Computed properties of MgTlO6Br (P312)

MgTlO6Br was modelled from MgTlO6I (P312; itself a constructed crystal) by replacing I by Br.

How was it computed?
Our DFT code relaxed the cell in r2SCAN, with our DFT code's soft PAW datasets, plane waves to 500 eV, Gaussian smearing of 0.1 eV. That geometry also served for mTASK (VASP). A copy was also relaxed with PBEsol (our DFT code) and the machine-learned potential MACE-MPA-0.

Computing times, on virtual CPUs of a shared AMD EPYC server
Method | k-points | One run
r2SCAN (our DFT code) | 7×7×6 | 36 s on 1 CPU
r2SCAN (VASP) | 7×7×6 | not given
PBEsol (our DFT code) | 7×7×6 | 21 s on 1 CPU
mTASK (VASP) | 7×7×6 | not given
revTPSS (VASP) | 7×7×6 | not given
HSE06 (our DFT code) | 7×7×6 | 53 s on 4 CPUs
MACE-MPA-0 | n/a | under 1 s on 1 CPU
One run is the wall time to compute the 9-atom cell from scratch, at fixed geometry with those k-points, plus any analysis of its bands, orbitals and charges, which differs between methods.

Spin-orbit coupling is left out of the properties listed below, though the crystal holds Tl. The formation energy's elemental references include the Br2 molecule. mTASK is a more strongly nonlocal form of the meta-GGA TASK, made for the gaps of low-dimensional materials. The density of states is a broadened average over interpolated bands, and can be 20% or more from the value at the Fermi level itself.

Where are the atoms?
The crystal is trigonal (P312). Its primitive cell in POSCAR format:
MgTlO6Br
1.0
5.068 0 0
-2.534 4.389 0
0 0 4.6619
O Mg Br Tl
6 1 1 1
Direct
0.3846 0.0329 0.7184
0.9671 0.3517 0.7184
0.6483 0.6154 0.7184
0.9671 0.6154 0.2816
0.6483 0.0329 0.2816
0.3846 0.3517 0.2816
0.3333 0.6667 0.5
0.6667 0.3333 0.5
0 0 0

What is known of its stability?
At 0 K, r2SCAN finds no imaginary vibration at the zone centre.

What does the calculation predict?
Property | r2SCAN | PBEsol | MACE-MPA-0 | mTASK
Band gap (eV) | 0.00 | 0.00 | n/a | 0.55
Formation energy (eV/atom) | −0.576 | −0.588 | −0.676 | n/a
Volume per atom (Å³) | 11.52 | 11.59 | 12.18 | n/a
Bulk modulus (GPa) | n/a | 118 | 109 | n/a
Density of states at E_F (states/eV per atom) | 0.40 | 0.49 | n/a | n/a
Shear modulus (GPa) | n/a | 43 | 41 | n/a

It has no band gap in r2SCAN, and the states at the Fermi level are mainly O p. In VASP, r2SCAN gives a formation energy of −0.626 eV/atom.